Relaxed surfaces of O9Ca6Sc2 (P-3m1)

Miller indices refer to the conventional cell with roughly a = 3.4 Å, c = 22.2 Å. A slab's termination, or an adsorbate's site, needn't be the most stable one. Unless it was free, the lattice is the bulk crystal's, which may come from another functional.

A (0001) slab (6 Ca, 9 O and 2 Sc atoms), relaxed in r2SCAN:
17
Lattice="3.383 0 0 -1.6915 2.9297 0 0 0 35.5466" pbc="T T F"
O 0 1.953 7.448
Sc 1.691 0.977 8.08
O 0 0 9.492
Ca 0 1.953 10.846
O 1.691 0.977 12.232
Ca 0 0 13.617
O 0 1.953 15.002
Ca 1.691 0.977 16.388
O 0 0 17.773
Ca 0 1.953 19.159
O 1.691 0.977 20.544
Ca 0 0 21.93
O 0 1.953 23.315
Ca 1.691 0.977 24.701
O 0 0 26.055
Sc 0 1.953 27.466
O 1.691 0.977 28.099

A (0001) slab with F added as an adsorbate (18 Ca, 1 F, 27 O and 6 Sc atoms, net moment 1 μB), relaxed in r2SCAN with the first 39 atoms held:
52
Lattice="0 5.8595 0 -5.0744 2.9297 0 0 0 35.5466" pbc="T T F"
O -3.383 1.953 6.198
O 0 1.953 6.198
O -1.691 4.883 6.198
Sc -1.691 0.977 6.83
Sc -3.383 3.906 6.83
Sc 0 3.906 6.83
O 0 0 8.242
O -1.691 2.93 8.242
O -3.383 5.859 8.242
Ca -3.383 1.953 9.596
Ca 0 1.953 9.596
Ca -1.691 4.883 9.596
O -1.691 0.977 10.982
O -3.383 3.906 10.982
O 0 3.906 10.982
Ca 0 0 12.367
Ca -1.691 2.93 12.367
Ca -3.383 5.859 12.367
O -3.383 1.953 13.752
O 0 1.953 13.752
O -1.691 4.883 13.752
Ca -1.691 0.977 15.138
Ca -3.383 3.906 15.138
Ca 0 3.906 15.138
O 0 0 16.523
O -1.691 2.93 16.523
O -3.383 5.859 16.523
Ca -3.383 1.953 17.909
Ca 0 1.953 17.909
Ca -1.691 4.883 17.909
O -1.691 0.977 19.294
O -3.383 3.906 19.294
O 0 3.906 19.294
Ca 0 0 20.68
Ca -1.691 2.93 20.68
Ca -3.383 5.859 20.68
O -3.383 1.953 22.065
O 0 1.953 22.065
O -1.691 4.883 22.065
Ca -1.641 1.005 23.465
Ca 0 3.849 23.469
Ca -3.433 3.935 23.467
O -1.864 3.029 24.777
O 0 5.661 24.777
O -3.21 5.96 24.777
Sc -3.377 1.955 26.105
Sc -1.693 4.889 26.105
O -3.357 3.893 26.879
O -1.717 6.822 26.884
O -5.074 6.864 26.875
Sc -0.001 1.951 27.414
F -5.069 4.89 29.235

A (0001) slab with F added as an adsorbate (18 Ca, 1 F, 27 O and 6 Sc atoms, net moment 1 μB), relaxed in r2SCAN with the first 39 atoms held:
52
Lattice="0 5.8595 0 -5.0744 2.9297 0 0 0 35.5466" pbc="T T F"
O -3.383 1.953 6.198
O 0 1.953 6.198
O -1.691 4.883 6.198
Sc -1.691 0.977 6.83
Sc -3.383 3.906 6.83
Sc 0 3.906 6.83
O 0 0 8.242
O -1.691 2.93 8.242
O -3.383 5.859 8.242
Ca -3.383 1.953 9.596
Ca 0 1.953 9.596
Ca -1.691 4.883 9.596
O -1.691 0.977 10.982
O -3.383 3.906 10.982
O 0 3.906 10.982
Ca 0 0 12.367
Ca -1.691 2.93 12.367
Ca -3.383 5.859 12.367
O -3.383 1.953 13.752
O 0 1.953 13.752
O -1.691 4.883 13.752
Ca -1.691 0.977 15.138
Ca -3.383 3.906 15.138
Ca 0 3.906 15.138
O 0 0 16.523
O -1.691 2.93 16.523
O -3.383 5.859 16.523
Ca -3.383 1.953 17.909
Ca 0 1.953 17.909
Ca -1.691 4.883 17.909
O -1.691 0.977 19.294
O -3.383 3.906 19.294
O 0 3.906 19.294
Ca 0 0 20.68
Ca -1.691 2.93 20.68
Ca -3.383 5.859 20.68
O -3.383 1.953 22.065
O 0 1.953 22.065
O -1.691 4.883 22.065
Ca -3.366 3.857 23.404
Ca -0.016 3.92 23.387
Ca -1.74 1.007 23.586
O -1.614 3.139 24.731
O -3.571 5.689 24.723
O -4.973 8.709 24.873
O -2.215 6.759 26.06
Sc -0.048 1.825 26.235
Sc -1.697 4.719 26.22
Sc -3.811 7.931 26.458
O -3.339 3.96 26.927
O -0.113 3.621 26.973
F -0.487 6.037 27.51

A (0001) slab (18 Ca, 27 O and 6 Sc atoms), relaxed in r2SCAN with the first 39 atoms held:
51
Lattice="0 5.8595 0 -5.0744 2.9297 0 0 0 35.5466" pbc="T T F"
O -3.383 1.953 6.198
O 0 1.953 6.198
O -1.691 4.883 6.198
Sc -1.691 0.977 6.83
Sc -3.383 3.906 6.83
Sc 0 3.906 6.83
O 0 0 8.242
O -1.691 2.93 8.242
O -3.383 5.859 8.242
Ca -3.383 1.953 9.596
Ca 0 1.953 9.596
Ca -1.691 4.883 9.596
O -1.691 0.977 10.982
O -3.383 3.906 10.982
O 0 3.906 10.982
Ca 0 0 12.367
Ca -1.691 2.93 12.367
Ca -3.383 5.859 12.367
O -3.383 1.953 13.752
O 0 1.953 13.752
O -1.691 4.883 13.752
Ca -1.691 0.977 15.138
Ca -3.383 3.906 15.138
Ca 0 3.906 15.138
O 0 0 16.523
O -1.691 2.93 16.523
O -3.383 5.859 16.523
Ca -3.383 1.953 17.909
Ca 0 1.953 17.909
Ca -1.691 4.883 17.909
O -1.691 0.977 19.294
O -3.383 3.906 19.294
O 0 3.906 19.294
Ca 0 0 20.68
Ca -1.691 2.93 20.68
Ca -3.383 5.859 20.68
O -3.383 1.953 22.065
O 0 1.953 22.065
O -1.691 4.883 22.065
Ca -3.384 3.906 23.452
Ca -0.001 3.906 23.452
Ca -1.693 6.836 23.451
O 0 0 24.806
O -1.692 2.93 24.806
O -3.383 5.859 24.806
Sc -0.001 1.953 26.218
Sc -1.693 4.883 26.218
Sc -3.384 7.812 26.218
O -3.384 3.906 26.852
O -0.001 3.906 26.851
O -1.692 6.836 26.851

A (0001) slab (18 Ca, 27 O and 6 Sc atoms), relaxed in HSE06+D4 with the first 39 atoms held:
51
Lattice="0 5.8595 0 -5.0744 2.9297 0 0 0 35.5466" pbc="T T F"
O -3.383 1.953 6.198
O 0 1.953 6.198
O -1.691 4.883 6.198
Sc -1.691 0.977 6.83
Sc -3.383 3.906 6.83
Sc 0 3.906 6.83
O 0 0 8.242
O -1.691 2.93 8.242
O -3.383 5.859 8.242
Ca -3.383 1.953 9.596
Ca 0 1.953 9.596
Ca -1.691 4.883 9.596
O -1.691 0.977 10.982
O -3.383 3.906 10.982
O 0 3.906 10.982
Ca 0 0 12.367
Ca -1.691 2.93 12.367
Ca -3.383 5.859 12.367
O -3.383 1.953 13.752
O 0 1.953 13.752
O -1.691 4.883 13.752
Ca -1.691 0.977 15.138
Ca -3.383 3.906 15.138
Ca 0 3.906 15.138
O 0 0 16.523
O -1.691 2.93 16.523
O -3.383 5.859 16.523
Ca -3.383 1.953 17.909
Ca 0 1.953 17.909
Ca -1.691 4.883 17.909
O -1.691 0.977 19.294
O -3.383 3.906 19.294
O 0 3.906 19.294
Ca 0 0 20.68
Ca -1.691 2.93 20.68
Ca -3.383 5.859 20.68
O -3.383 1.953 22.065
O 0 1.953 22.065
O -1.691 4.883 22.065
Ca -1.691 0.977 23.437
Ca -3.383 3.906 23.437
Ca 0 3.906 23.437
O 0 0 24.781
O -1.691 2.93 24.781
O -3.383 5.859 24.781
Sc -3.383 1.953 26.187
Sc 0 1.953 26.187
Sc -1.691 4.883 26.187
O -1.691 0.977 26.804
O -3.383 3.906 26.804
O 0 3.906 26.804

A (0001) slab with F added as an adsorbate (18 Ca, 1 F, 27 O and 6 Sc atoms, net moment 1 μB), relaxed in HSE06+D4 with the first 39 atoms held:
52
Lattice="0 5.8595 0 -5.0744 2.9297 0 0 0 35.5466" pbc="T T F"
O -3.383 1.953 6.198
O 0 1.953 6.198
O -1.691 4.883 6.198
Sc -1.691 0.977 6.83
Sc -3.383 3.906 6.83
Sc 0 3.906 6.83
O 0 0 8.242
O -1.691 2.93 8.242
O -3.383 5.859 8.242
Ca -3.383 1.953 9.596
Ca 0 1.953 9.596
Ca -1.691 4.883 9.596
O -1.691 0.977 10.982
O -3.383 3.906 10.982
O 0 3.906 10.982
Ca 0 0 12.367
Ca -1.691 2.93 12.367
Ca -3.383 5.859 12.367
O -3.383 1.953 13.752
O 0 1.953 13.752
O -1.691 4.883 13.752
Ca -1.691 0.977 15.138
Ca -3.383 3.906 15.138
Ca 0 3.906 15.138
O 0 0 16.523
O -1.691 2.93 16.523
O -3.383 5.859 16.523
Ca -3.383 1.953 17.909
Ca 0 1.953 17.909
Ca -1.691 4.883 17.909
O -1.691 0.977 19.294
O -3.383 3.906 19.294
O 0 3.906 19.294
Ca 0 0 20.68
Ca -1.691 2.93 20.68
Ca -3.383 5.859 20.68
O -3.383 1.953 22.065
O 0 1.953 22.065
O -1.691 4.883 22.065
Ca -3.361 3.858 23.386
Ca -0.012 3.923 23.373
Ca -1.738 1.012 23.575
O -1.603 3.16 24.724
O -3.601 5.668 24.695
O -4.958 2.863 24.853
O -2.265 6.744 25.953
Sc -1.675 4.736 26.187
Sc -5.054 4.811 26.191
Sc -3.798 7.967 26.422
O -0.088 3.666 26.944
O -3.314 3.979 26.9
F -0.508 6.111 27.442
